Relaxed structures: amorphous C50H50 at 2.229 g/cm³

A learned potential made each cell by melting and quenching, and DFT then relaxed it at 0 K.

A cell of the glass, at a fixed density (76 C and 76 H atoms), relaxed in r2SCAN+rVV10:
152
Lattice="9.0332 0 0 0 9.0332 0 0 0 9.0332" pbc="T T T"
H 8.303 7.75 0.148
H 6.958 2.129 0.163
H 1.972 6.447 0.164
H 2.739 2.446 0.272
H 7.559 3.705 0.297
C 0.684 3.627 0.377
H 1.747 3.692 0.395
C 3.367 8.746 0.392
C 3.66 2.935 0.494
H 7.219 4.998 0.532
H 3.668 6.465 0.539
C 5.764 7.942 0.452
C 0.046 2.279 0.6
C 2.288 0.425 0.717
H 5.037 0.764 0.682
C 7.63 2.73 0.723
C 5.739 6.493 0.658
C 7.17 6.045 0.765
H 0.95 7.835 0.886
H 6.676 8.295 0.927
C 4.697 8.821 1.033
H 0.291 4.288 1.132
H 7.203 0.765 1.27
H 2.646 5.697 1.415
H 5.233 2.08 1.544
C 3.78 3.919 1.486
H 5.168 6.256 1.525
H 0.619 5.758 1.58
H 8.633 8.437 1.79
C 0.517 1.714 1.935
C 0.502 7.836 1.86
C 1.785 0.846 2.034
H 3.013 7.406 1.979
C 7.104 2.71 2.094
C 5.016 4.045 2.105
H 1.81 4.435 2.111
C 2.785 4.863 2.055
C 5.665 2.773 2.226
C 7.644 6.215 2.184
C 7.199 1.082 2.304
C 0.132 6.423 2.278
C 4.728 0.113 2.528
H 0.793 2.601 2.478
H 7.211 7.154 2.512
H 4.237 1.078 2.556
H 2.541 1.367 2.611
H 8.708 4.002 2.682
C 8.512 1.149 2.799
C 1.467 8.571 2.77
C 5.471 5.103 2.909
C 6.149 0.283 3.043
H 2.341 2.911 2.961
C 7.701 3.778 2.994
C 2.687 7.738 2.957
H 6.575 8.321 3.004
C 6.991 5.165 3.082
H 5.421 2.44 3.229
C 3.133 5.405 3.425
C 4.539 5.91 3.498
H 0.923 3.774 3.646
C 3.92 8.369 3.61
C 0.722 6.288 3.658
C 2.224 6.545 3.733
C 1.88 3.328 3.835
H 7.783 3.368 3.987
C 8.958 0.922 4.137
H 4.035 2.624 4.056
H 0.53 5.32 4.084
H 7.162 5.508 4.104
C 0.775 8.664 4.128
C 4.784 7.175 4.202
H 5.846 7.396 4.203
H 8.013 7.415 4.171
H 6.017 3.894 4.269
H 0.598 1.711 4.419
H 6.528 1.768 4.376
C 6.171 0.76 4.455
H 1.758 2.532 4.526
C 2.809 4.288 4.45
C 0.028 7.364 4.464
C 3.725 0.404 4.667
C 4.002 3.409 4.818
H 2.402 6.812 4.756
H 8.226 0.866 4.908
H 6.932 0.222 4.974
C 5.392 3.887 5.125
H 8.457 5.017 5.12
C 4.983 0.709 5.347
H 4.531 7.137 5.262
C 1.602 8.838 5.313
C 2.587 0.803 5.357
H 8.297 3.339 5.451
H 5.365 4.897 5.489
H 6.859 2.439 5.617
C 2.151 4.784 5.659
H 6.626 6.197 5.757
H 7.235 8.134 5.796
C 8.559 4.284 5.897
H 3.861 5.917 5.939
C 0.11 7.257 5.982
H 5.14 8.845 5.961
C 2.48 1.949 6.119
C 3.697 2.721 6.106
C 6.003 2.905 6.082
C 4.912 1.893 6.325
C 1.012 4.171 6.344
H 0.232 6.245 6.336
H 0.222 0.965 6.434
C 2.915 5.734 6.427
H 2.389 6.713 6.403
C 1.264 8.106 6.37
C 7.946 7.924 6.585
H 8.288 2.304 6.836
C 1.376 2.651 6.802
C 6.681 5.924 6.81
H 6.772 0.8 6.926
H 3.686 3.465 6.888
C 7.52 4.648 7
H 8.239 8.864 7.009
C 0.165 1.813 7.091
H 5.66 5.7 7.104
C 6.6 3.485 7.31
H 1.012 4.725 7.28
H 3.662 8.011 7.325
H 5.158 7.75 7.446
C 7.163 7.161 7.571
C 4.905 1.413 7.735
H 7.231 2.696 7.676
H 1.842 2.926 7.746
C 6.191 0.565 7.806
C 3.174 5.377 7.85
C 1.613 8.298 7.799
H 4.034 0.789 7.854
H 2.193 1.216 7.922
H 8.089 4.816 7.902
H 4.187 4.998 7.917
C 6.005 8.116 8.009
H 2.57 4.548 8.18
C 3.031 7.909 8.202
C 5.601 3.646 8.349
H 0.947 7.619 8.306
C 1.516 0.597 8.505
C 0.206 1.274 8.507
H 0.318 4.024 8.483
H 8.893 6.263 8.521
H 6.813 0.857 8.629
C 4.755 2.64 8.626
H 8.469 0.518 8.655
H 5.265 6.045 8.838
C 2.968 6.526 8.763
C 7.98 6.807 8.777
H 5.561 4.514 8.963

A cell of the glass, at a fixed density (76 C and 76 H atoms), relaxed in r2SCAN+rVV10:
152
Lattice="9.0332 0 0 0 9.0332 0 0 0 9.0332" pbc="T T T"
H 7.631 5.785 0.027
C 2.279 1.712 0.088
C 7.688 8.539 0.058
H 4.562 0.915 0.304
C 3.146 4.136 0.439
H 2.95 8.052 0.449
H 6.049 1.76 0.641
C 5.584 0.776 0.657
C 5.924 4.774 0.677
C 1.918 8.335 0.66
H 7.761 2.739 0.818
C 2.678 2.838 0.848
C 8.603 3.406 0.963
C 7.219 5.495 0.97
C 1.831 0.7 1.108
H 0.764 0.943 1.176
H 0.782 5.983 1.167
C 5.432 7.038 1.211
C 3.46 5.117 1.301
C 7.858 7.914 1.343
C 4.883 5.607 1.358
H 8.844 7.487 1.366
H 1.574 7.607 1.364
H 0.294 2.831 1.531
C 6.874 6.811 1.646
C 8.202 4.681 1.748
H 8.44 0.817 1.984
C 0.393 5.467 2.02
C 5.428 0.344 2.062
C 2.884 2.448 2.156
H 6.523 2.371 2.252
C 4.92 7.968 2.298
H 3.393 0.444 2.377
C 2.504 1.041 2.367
H 2.469 6.492 2.376
H 3.837 7.902 2.389
C 7.919 9.007 2.427
H 4.736 1.058 2.489
H 1.505 3.708 2.465
C 2.745 5.447 2.554
H 6.855 3.613 2.684
H 4.919 4.069 2.693
C 1.429 4.764 2.747
H 1.45 7.863 2.697
H 3.467 3.037 2.84
C 5.063 5.142 2.832
H 9.002 6.322 2.792
C 6.61 0.518 2.964
C 7.46 4.397 3.013
H 0.334 2.078 3.13
C 6.823 6.734 3.15
C 6.72 1.944 3.233
H 7.719 2.208 3.512
C 6.413 5.376 3.511
C 3.829 5.557 3.608
C 5.666 7.615 3.61
C 1.131 8.355 3.588
C 8.667 8.396 3.57
C 1.822 0.67 3.661
C 8.167 7.024 3.702
H 8.107 4.025 3.798
H 1.114 4.707 3.767
H 4.738 2.107 3.934
H 3.794 6.589 3.895
C 0.82 1.702 4.024
H 5.602 3.536 3.955
C 5.708 2.503 4.202
H 2.264 3.193 4.246
H 1.791 6.494 4.225
C 6.11 8.892 4.179
H 5.103 7.095 4.355
H 3.644 8.893 4.383
H 5.268 0.407 4.55
H 3.494 1.6 4.534
H 8.395 8.9 4.503
C 2.965 0.669 4.629
H 3.938 3.74 4.644
H 0.079 1.261 4.665
C 1.541 7.43 4.683
C 1.444 2.765 4.787
H 8.836 5.371 4.833
C 3.827 4.79 4.884
H 0.728 3.53 5.002
H 1.73 5.019 4.969
C 6.325 5.282 5.04
C 8.473 6.387 4.985
H 6.818 8.854 4.988
H 2.458 7.798 5.091
H 6.797 4.347 5.248
H 7.834 1.695 5.327
H 6.656 7.295 5.415
C 5.951 2.488 5.646
C 2.56 4.927 5.621
H 2.689 0.612 5.662
H 1.816 2.367 5.719
H 8.387 4.033 5.654
C 7.14 6.365 5.659
C 0.496 7.126 5.727
C 5.01 5.19 5.758
H 4.508 0.339 6.123
C 7.301 2.242 6.095
H 2.405 4.005 6.141
H 0.049 8.043 6.114
H 3.91 2.584 6.2
H 2.803 6.918 6.201
H 4.428 7.232 6.307
H 5.176 4.356 6.414
C 8.086 3.465 6.514
H 1.557 8.843 6.479
C 2.466 5.994 6.609
C 4.878 2.389 6.661
H 6.518 8.579 6.68
H 0.474 5.318 6.799
C 4.721 6.28 6.777
H 1.085 3.742 6.909
C 1.022 6.242 6.873
C 4.881 0.88 6.978
H 7.377 4.089 7.028
C 7.193 6.443 7.132
C 6.238 0.349 7.35
C 7.283 1.407 7.323
C 0.635 1.821 7.422
C 0.27 3.223 7.383
H 7.797 7.29 7.382
C 8.648 0.922 7.492
H 2.813 3.688 7.547
H 7.71 5.578 7.507
H 2.969 8.496 7.458
C 1.973 8.93 7.462
C 3.556 5.728 7.597
C 5.828 6.529 7.743
H 4.162 0.708 7.763
C 1.924 1.359 7.806
C 4.762 3.225 8.022
C 3.595 4.235 8.07
H 7.05 2.045 8.164
H 5.767 5.611 8.265
C 0.91 6.741 8.252
C 1.112 8.202 8.447
C 8.782 8.858 8.374
H 6.877 3.506 8.507
H 8.75 4.839 8.488
H 3.443 6.339 8.487
H 4.431 7.905 8.548
H 4.33 2.437 8.624
C 0.203 3.916 8.726
H 8.991 6.524 8.691
C 6.272 8.843 8.746
C 5.895 3.765 8.825
H 1.652 6.198 8.829
C 5.441 7.575 8.799
H 1.206 4.227 8.983

A cell of the glass, at a fixed density (76 C and 76 H atoms), relaxed in r2SCAN+rVV10:
152
Lattice="9.0332 0 0 0 9.0332 0 0 0 9.0332" pbc="T T T"
H 3.179 2.675 0.102
C 6.187 4.885 0.179
C 7.962 0.704 0.402
H 7.084 2.575 0.426
H 1.194 3.71 0.456
C 7.652 5.2 0.522
H 5.26 8.879 0.525
H 5.676 2.622 0.613
H 2.108 4.96 0.582
C 0.246 3.277 0.711
C 0.385 0.843 0.809
C 1.46 5.775 0.836
C 2.314 8.148 0.913
C 4.918 1.953 0.97
H 5.662 4.431 1.016
H 7.624 6.149 1.048
H 3.444 6.405 0.985
H 2.508 1.431 1.159
H 3.169 8.737 1.231
C 5.508 0.598 1.266
H 2.979 3.918 1.345
H 7.061 7.51 1.276
H 0.336 7.817 1.346
C 8.484 4.325 1.441
C 2.489 6.744 1.38
C 1.014 8.654 1.455
C 6.981 0.502 1.556
C 0.624 2.118 1.564
H 5.031 7.013 1.632
C 2.076 2.015 1.941
C 0.576 5.158 1.979
C 3.009 3.177 2.142
H 6.667 3.467 2.111
C 7.185 8.173 2.119
H 5.014 0.231 2.161
C 4.383 2.594 2.228
H 7.22 1.289 2.261
H 4.375 4.963 2.449
H 8.201 8.073 2.413
H 0.059 2.154 2.478
C 7.617 3.791 2.502
H 1.256 4.45 2.467
H 5.076 3.337 2.574
C 5.063 6.928 2.719
H 6.06 5.091 2.815
C 1.065 0.026 2.887
C 0.212 6.13 2.939
C 2.606 6.615 2.884
H 0.175 0.622 2.955
H 4.351 1.847 2.996
H 2.876 5.577 3.034
H 3.628 8.454 3.006
C 2.107 1.107 3.131
H 8.015 2.966 3.053
H 2.8 3.715 3.066
C 5.097 5.478 3.067
H 8.231 6.418 3.083
H 3.115 0.752 3.238
H 7.467 4.578 3.217
C 6.33 7.613 3.203
H 6.126 1.947 3.343
C 3.79 7.44 3.315
H 7.999 1.023 3.644
C 1.302 6.726 3.708
H 6.911 6.85 3.704
H 1.459 2.937 4.039
H 8.723 7.978 3.972
C 0.764 8.11 3.982
H 6.174 8.313 3.997
H 4.933 0.141 4.11
C 1.572 1.892 4.243
H 4.104 3.251 4.211
H 0.016 3.646 4.264
H 1.586 4.765 4.302
C 6.221 1.809 4.415
H 3.937 7.45 4.381
C 4.808 5.222 4.543
C 7.548 1.177 4.611
H 2.932 0.008 4.69
C 5.076 0.945 4.801
H 4.175 1.519 4.761
H 3.844 5.627 4.769
C 1.53 5.715 4.832
C 6.118 3.182 4.919
C 4.767 3.777 4.874
H 7.436 0.185 5.013
C 0.758 1.285 5.095
C 8.567 3.411 5.207
C 7.197 3.935 5.154
C 7.109 5.346 5.346
H 2.513 5.832 5.262
C 0.973 8.827 5.287
C 5.831 5.904 5.365
C 8.527 1.941 5.46
H 2.276 3.655 5.557
C 8.23 6.133 5.596
H 2.596 7.617 5.553
C 2.442 8.671 5.566
H 3.213 2.007 5.719
H 5.178 0.515 5.783
H 4.308 3.679 5.841
C 0.539 5.588 5.966
C 7.988 7.444 6.003
H 3.562 6.709 6.232
C 5.613 7.014 6.182
C 0.301 4.123 6.289
C 0 8.317 6.253
H 8.226 1.846 6.493
C 1.755 3.684 6.503
C 6.709 7.74 6.528
C 3.116 0.237 6.717
H 6.907 0.713 6.787
H 1.098 1.747 6.846
C 3.155 1.733 6.759
C 4.285 7.107 6.918
H 6.29 4.765 7.148
H 1.984 6.924 7.05
H 5.234 1.824 7.197
C 1.893 2.374 7.168
C 1.427 6.026 7.259
C 2.285 4.762 7.417
C 3.899 8.439 7.394
C 6.728 8.881 7.418
H 0.153 0.952 7.474
C 4.315 2.29 7.539
C 0.055 8.919 7.532
C 8.707 4.053 7.64
H 7.922 5.943 7.621
C 4.57 3.763 7.691
C 3.738 4.818 7.707
H 6.579 3.24 7.794
H 5.804 0.032 7.918
H 6.933 1.796 7.945
C 5.983 4.094 7.941
C 4.423 6.071 7.979
H 0.999 8.598 7.975
H 1.804 2.448 8.236
H 1.895 4.342 8.328
C 8.499 5.371 8.344
H 4.345 8.733 8.317
C 7.884 8.695 8.367
C 8.656 2.967 8.465
C 0.697 6.183 8.598
C 7.629 1.975 8.735
H 0.412 7.203 8.727
C 5.487 6.144 8.784
H 6.052 7.063 8.793
H 7.834 7.689 8.761
H 0.942 1.044 8.945
H 3.37 0.983 8.899
C 3.909 1.917 8.928
H 2.337 8.155 8.862

A cell of the glass, at a fixed density (76 C and 76 H atoms), relaxed in r2SCAN+rVV10:
152
Lattice="9.0332 0 0 0 9.0332 0 0 0 9.0332" pbc="T T T"
H 3.129 0.459 0.078
C 6.913 0.256 0.166
H 4.913 0.963 0.206
H 8.817 1.801 0.172
H 7.94 0.014 0.293
H 8.385 5.95 0.303
H 1.829 1.59 0.466
C 5.993 8.112 0.451
H 2.435 3.359 0.555
H 0.651 4.112 0.638
H 4.093 6.114 0.659
H 6.634 7.295 0.758
C 0.435 7.925 0.806
C 2.567 0.907 0.868
H 6.701 1.036 0.889
C 1.976 5.918 0.911
H 8.482 7.467 0.918
H 3.959 8.358 0.923
C 5.993 5.335 1.026
H 2.015 0.129 1.341
C 7.007 3.211 1.334
H 6.064 2.658 1.413
C 1.402 7.017 1.389
C 4.901 8.299 1.443
H 0.357 8.806 1.434
H 4.29 2.058 1.465
C 4.751 5.885 1.48
C 2.525 3.681 1.564
H 7.764 2.618 1.844
C 3.406 1.571 1.88
H 8.927 4.306 1.919
C 2.356 4.948 1.929
H 5.097 0.148 2.012
H 0.713 1.561 2.009
C 6.801 4.53 2.01
H 8.475 5.96 1.977
H 4.256 5.173 2.127
H 7.525 0.467 2.184
H 6.955 6.815 2.221
C 4.894 7.114 2.316
C 8.224 4.987 2.369
C 2.582 2.618 2.528
H 2.69 8.059 2.478
H 3.748 0.862 2.593
C 1.789 7.488 2.699
C 1.158 2.159 2.796
H 0.525 3.034 2.896
H 5.031 3.882 2.861
C 6.221 7.152 2.928
H 5.546 1.604 2.965
H 4.093 7.119 3.03
H 1.069 8.204 3.063
H 6.448 8.171 3.068
C 7.822 0.363 3.205
C 5.99 4.179 3.269
C 2.379 5.257 3.327
H 8.563 8.644 3.386
H 2.817 0.09 3.56
H 7.607 2.448 3.599
H 6.389 3.267 3.673
C 2.079 6.51 3.719
H 8.435 7.087 3.657
C 8.455 5.051 3.839
H 4.75 0.285 3.856
C 5.488 1.074 3.905
C 3.106 2.942 3.904
H 4.172 3.051 3.926
H 0.469 5.039 4.034
C 1.228 1.487 4.1
C 7.897 1.529 4.064
C 6.454 6.498 4.199
C 2.175 0.395 4.344
C 6.802 0.535 4.291
C 7.964 6.367 4.315
H 1.353 3.835 4.435
C 2.389 4.193 4.37
H 8.012 4.206 4.35
C 5.789 5.163 4.403
H 4.715 5.365 4.407
H 3.973 7.63 4.441
H 5.148 1.785 4.645
C 2.536 1.859 4.766
C 0.038 1.638 4.911
C 1.887 6.919 5.035
H 8.357 6.61 5.279
C 5.925 7.332 5.336
C 1.727 8.365 5.339
H 7.048 2.527 5.412
H 0.069 2.58 5.447
C 4.418 7.471 5.408
H 0.663 8.526 5.441
C 6.739 8.612 5.472
H 9.029 0.854 5.631
H 7.748 8.294 5.624
H 4.024 0.429 5.703
C 2.569 4.748 5.749
H 4.061 6.509 5.748
H 4.602 2.874 5.841
C 6.092 4.937 5.915
C 2.735 1.978 6.134
H 8.203 4.498 6.123
C 2.016 6.012 6.05
H 5.702 1.157 6.157
C 3.907 8.574 6.314
H 5.192 4.525 6.353
H 8.867 5.91 6.428
C 6.245 6.348 6.422
C 7.02 2.778 6.451
C 6.116 0.281 6.632
C 3.831 2.803 6.604
C 7.27 4.222 6.597
H 7.301 6.461 6.571
H 8.772 8.271 6.602
C 2.431 8.627 6.648
H 5.984 2.702 6.696
H 0.603 3.413 6.803
C 3.185 4.137 6.778
H 1.021 1.133 6.923
H 8.308 1.054 6.855
C 2.089 1.03 6.982
C 7.708 1.776 7.37
C 0.067 6.345 7.379
C 1.586 6.378 7.44
C 4.913 8.812 7.37
C 8.684 7.759 7.532
C 5.799 6.518 7.779
C 1.979 7.794 7.817
C 6.614 0.918 7.895
C 4.342 2.367 7.93
C 0.63 3.247 7.875
H 3.846 5.74 7.896
H 7.672 7.852 7.875
H 2.362 1.214 7.983
H 1.545 2.715 8.058
C 7.364 4.62 8.12
C 3.243 4.842 8.078
C 5.064 1.105 8.186
H 5.344 4.662 8.246
C 5.406 7.698 8.221
H 4.966 3.154 8.339
H 0.647 0.379 8.415
C 8.478 2.475 8.414
C 8.6 5.408 8.43
C 0.685 8.34 8.427
H 6.474 2.876 8.502
C 1.921 5.382 8.539
H 2.798 7.75 8.534
H 3.491 2.39 8.596
C 6.149 5.325 8.598
C 0.712 4.483 8.662
C 7.351 3.329 8.913
H 3.74 4.295 8.856

A cell of the glass, at a fixed density (76 C and 76 H atoms), relaxed in r2SCAN+rVV10:
152
Lattice="9.0332 0 0 0 9.0332 0 0 0 9.0332" pbc="T T T"
C 2.848 5.865 0.036
H 4.716 7.489 0.011
C 5.74 7.185 0.083
H 7.863 4.468 0.209
H 2.795 6.928 0.228
H 1.345 7.537 0.206
C 1.963 1.021 0.329
C 3.002 1.997 0.267
C 8.608 8.646 0.332
H 5.707 0.209 0.372
C 8.078 5.533 0.352
H 8.038 7.777 0.638
H 5.143 2.543 0.873
H 4.825 5.269 0.862
H 3.22 5.407 0.936
C 0.472 5.563 0.863
H 4.197 0.465 1.1
C 7.163 2.002 1.141
H 0.558 3.001 1.123
H 6.021 7.05 1.098
H 7.444 3.05 1.173
H 6.16 4.147 1.165
H 7.435 5.818 1.167
C 5.255 0.5 1.294
C 2.668 2.996 1.352
H 0.588 4.659 1.423
H 4.046 7.426 1.412
C 5.703 1.899 1.526
C 8.965 0.368 1.589
C 1.23 1.134 1.581
C 5.324 4.675 1.585
H 1.169 7.501 1.63
C 1.271 2.624 1.833
H 4.606 3.973 1.936
H 8.287 4.102 1.882
C 7.856 1.137 2.04
C 0.747 6.573 1.959
H 3.353 3.324 2.097
H 7.84 7.395 2.173
H 0.105 8.676 2.326
H 1.781 0.723 2.403
C 4.334 7.623 2.426
H 6.498 8.104 2.381
C 5.519 8.555 2.408
H 3.391 0.47 2.549
H 3.564 5.721 2.582
H 1.512 6.199 2.617
H 6.468 6.192 2.589
H 2.306 8.136 2.635
H 2.1 4.81 2.746
C 5.646 5.513 2.728
C 8.585 6.927 2.792
C 5.513 2.32 2.919
C 8.449 3.83 2.895
C 3.272 8.503 2.938
H 7.427 0.929 3.003
H 4.46 2.313 3.11
H 7.695 3.106 3.124
H 5.894 3.296 3.134
C 4.391 6.251 3.055
C 0.774 3.23 3.167
H 8.107 6.061 3.204
H 5.48 0.071 3.325
H 8.256 4.677 3.503
H 5.91 4.849 3.538
H 0.101 1.359 3.582
H 5.98 1.649 3.62
C 1.784 4.26 3.622
H 0.909 8.309 3.718
C 8.997 7.804 3.924
H 8.285 8.61 4.116
C 0.603 2.113 4.176
H 2.229 6.809 4.184
C 2.998 3.75 4.276
H 1.299 4.975 4.276
C 1.947 1.581 4.379
C 3.29 8.575 4.426
C 3.073 2.391 4.484
H 6.647 5.742 4.483
C 4.134 6.105 4.519
H 6.49 0.207 4.713
H 6.738 2.973 4.656
C 2.083 0.305 4.769
C 3.998 4.583 4.787
C 3.051 7.107 4.838
H 0.509 6.021 4.869
C 4.386 0.399 4.98
H 5.031 6.399 5.019
C 4.194 1.746 5.121
C 7.644 3.231 5.142
C 0.117 6.991 5.144
H 8.121 1.276 5.347
H 7.215 7.62 5.293
H 5.643 7.822 5.277
C 8.66 2.222 5.371
C 5.687 8.891 5.382
C 7.923 4.453 5.501
C 6.999 5.566 5.479
C 4.983 3.986 5.573
C 5.099 2.571 5.83
H 8.915 4.632 5.84
C 7.76 6.849 5.783
C 1.327 0.018 5.952
H 0.482 0.642 6.013
H 2.402 5.087 5.976
H 1.378 4.004 6.121
C 1.062 7.637 6.133
C 2.507 7.123 6.203
C 5.795 4.95 6.324
H 8.158 0.097 6.426
H 4.148 8.388 6.615
C 6.09 0.304 6.745
H 2.248 2.693 6.713
H 4.914 6.877 6.727
C 5.946 1.864 6.782
C 0.139 2.478 6.783
C 2.424 5.789 6.785
C 1.371 3.286 6.915
H 2.9 1.222 6.959
H 6.327 4.335 7.016
H 0.367 5.251 7.034
C 2.332 0.311 7.082
C 3.216 8.14 7.057
H 3.818 3.353 7.234
C 5.022 5.921 7.208
C 7.958 7.253 7.22
C 7.477 8.788 7.192
H 8.388 3.035 7.284
H 0.238 1.593 7.392
H 7.754 5.238 7.408
C 0.444 7.288 7.429
C 1.069 5.905 7.503
H 5.368 9.008 7.49
C 3.588 5.433 7.769
C 6.511 2.368 7.899
C 7.492 6.066 8.05
C 3.779 3.965 8.118
H 3.429 7.818 8.058
H 6.397 3.387 8.222
C 1.642 0.257 8.348
C 6.022 6.025 8.298
C 1.441 3.818 8.356
C 7.783 0.394 8.469
H 4.73 3.828 8.603
C 0.772 8.155 8.596
H 6.327 7.985 8.724
C 7.257 1.569 8.787
H 0.546 3.393 8.791
H 5.916 5.092 8.799
C 1.439 5.33 8.777
C 2.69 3.369 8.939
H 3.982 1.708 8.974

A cell of the glass, at a fixed density (76 C and 76 H atoms), relaxed in r2SCAN+rVV10:
152
Lattice="9.0332 0 0 0 9.0332 0 0 0 9.0332" pbc="T T T"
H 0.546 4.031 0.014
C 8.376 7.254 0.079
H 5.824 1.918 0.18
H 3.693 3.845 0.248
H 2.049 4.978 0.262
C 6.076 5.478 0.345
C 3.166 8.89 0.25
C 1.53 1.684 0.409
C 0.784 7.353 0.438
H 7.225 1.034 0.453
H 0.92 8.428 0.542
C 6.085 8.009 0.645
H 6.905 3.028 0.731
C 8.734 3.957 0.671
H 4.544 1.236 0.922
C 0.126 1.524 0.913
H 5.301 5.099 0.982
H 6.918 5.639 0.995
C 7.513 7.668 1.046
H 8.614 4.92 1.147
H 3.081 2.668 1.188
C 4.026 0.395 1.333
H 4.935 2.867 1.378
H 0.123 0.747 1.649
C 2.276 2.089 1.604
H 4.147 6.719 1.556
C 9.016 2.87 1.694
H 4.004 5.29 1.789
H 0.96 5.763 1.825
C 1.108 6.837 1.802
C 5.167 8.483 1.763
H 2.603 4.256 1.853
H 2.172 7.001 1.945
C 4.586 3.236 2.329
C 3.587 4.439 2.275
C 4.598 7.27 2.349
C 8.014 8.015 2.325
H 5.901 1.306 2.422
C 1.312 2.871 2.357
C 3.164 1.099 2.452
H 7.261 2.031 2.479
C 7.851 2.909 2.642
C 5.947 0.269 2.746
C 6.943 4.055 2.837
H 8.427 5.526 2.797
H 5.315 6.648 2.855
C 0.348 7.615 2.851
H 6.842 6.143 3.003
H 3.784 7.6 2.961
C 7.323 8.912 3.029
C 5.64 3.941 3.057
C 1.096 8.893 3.173
C 2.532 0.052 3.268
C 3.911 2.226 3.251
C 7.493 5.33 3.297
H 0.962 5.15 3.372
H 2.877 6.557 3.413
H 8.26 2.82 3.64
H 5.408 0.258 3.687
C 1.538 2.974 3.777
C 3.481 4.612 3.767
C 0.392 0.745 3.868
H 4.653 1.838 3.929
C 7.995 0.554 4.133
C 3.002 3.174 4.089
C 4.948 4.691 4.124
H 0.944 3.771 4.158
C 2.719 5.872 4.219
H 7.509 1.502 4.294
C 1.239 5.705 4.252
H 5.277 5.707 4.287
C 0.403 6.945 4.309
H 4.725 7.608 4.345
H 6.607 7.681 4.31
C 1.01 1.8 4.637
C 3.037 8.881 4.633
C 7.707 5.323 4.761
H 3.464 0.797 4.912
H 8.478 4.596 4.923
H 0.965 7.658 4.891
H 6.425 2.702 4.961
H 5.158 4.142 5.044
H 3.189 2.925 5.118
H 0.988 5.091 5.093
C 4.015 7.825 5.122
H 5.72 0.961 5.173
H 1.828 1.457 5.245
C 8.196 6.625 5.219
H 2.156 8.755 5.245
H 0.271 2.183 5.327
H 6.85 4.982 5.327
C 7.119 7.66 5.265
H 8.021 3.358 5.534
C 3.248 6.567 5.491
C 7.904 8.902 5.463
C 7.167 2.77 5.741
H 1.756 3.548 5.774
H 5.631 6.451 5.842
H 8.9 8.693 5.821
H 3.456 4.586 6.012
H 2.382 6.982 6.004
C 5.203 0.763 6.105
H 4.29 1.343 6.084
H 7.525 0.541 6.195
C 4.862 8.34 6.242
H 4.888 5.375 6.346
C 6.045 7.353 6.251
H 1.748 5.538 6.418
C 3.828 5.506 6.419
H 3.703 2.84 6.522
H 0.61 7.145 6.601
H 8.415 4.483 6.694
C 8.714 6.609 6.665
C 1.758 3.563 6.845
H 5.33 3.558 6.827
H 2.287 8.842 6.811
C 7.105 2.129 6.885
H 1.322 1.259 6.958
H 1.004 2.848 7.095
C 6.017 1.244 7.243
C 1.383 4.943 7.221
C 8.977 5.238 7.214
H 4.335 8.254 7.182
C 1.567 0.318 7.428
C 3.064 3.087 7.36
H 0.635 8.802 7.44
H 6.798 4.9 7.475
C 6.533 7.111 7.592
H 1.635 7.311 7.554
H 6.465 0.371 7.696
H 8.901 2.724 7.68
H 2.934 2.136 7.839
C 7.861 7.154 7.776
C 5.28 3.532 7.912
C 3.593 5.441 7.918
C 7.952 2.399 8.043
C 3.92 4.003 8.239
H 8.601 5.231 8.211
C 5.311 2.062 8.276
C 2.148 5.507 8.349
H 8.363 0.321 8.396
H 4.323 1.662 8.389
C 6.441 4.415 8.377
C 1.866 6.943 8.524
C 4.194 6.665 8.556
C 2.145 0.573 8.752
H 1.505 2.553 8.799
C 5.65 6.836 8.786
C 3.207 7.529 8.834
C 8.138 1.227 8.936
C 7.48 3.506 8.978
H 6.168 8.848 9.002
